Relaxed structures: Sc2S2Te

In Sc2S2Te, every Sc atom was replaced by Y, La or Lu. Each began in the structure of Sc2S2Te, and the atoms and the lattice relaxed within its symmetry.

Lu2S2Te (Immm), relaxed in r2SCAN:
{"group": "Immm", "cell": {"a": 4.08, "b": 5.254, "c": 13.138}, "sites": [["Lu", "4i", 0, 0, 0.1677], ["S", "4j", 0, 0.5, 0.2007], ["Te", "2b", 0, 0.5, 0.5]]}

Lu2S2Te (Immm), held on the lattice of Sc2S2Te, relaxed in r2SCAN:
{"group": "Immm", "cell": {"a": 3.914, "b": 5.092, "c": 12.633}, "sites": [["Lu", "4i", 0, 0, 0.1696], ["S", "4j", 0, 0.5, 0.1908], ["Te", "2b", 0, 0.5, 0.5]]}

Lu2S2Te (Immm), held on the lattice of Sc2S2Te, relaxed in PBEsol:
{"group": "Immm", "cell": {"a": 3.853, "b": 5.05, "c": 12.404}, "sites": [["Lu", "4i", 0, 0, 0.172], ["S", "4j", 0, 0.5, 0.1859], ["Te", "2b", 0, 0.5, 0.5]]}
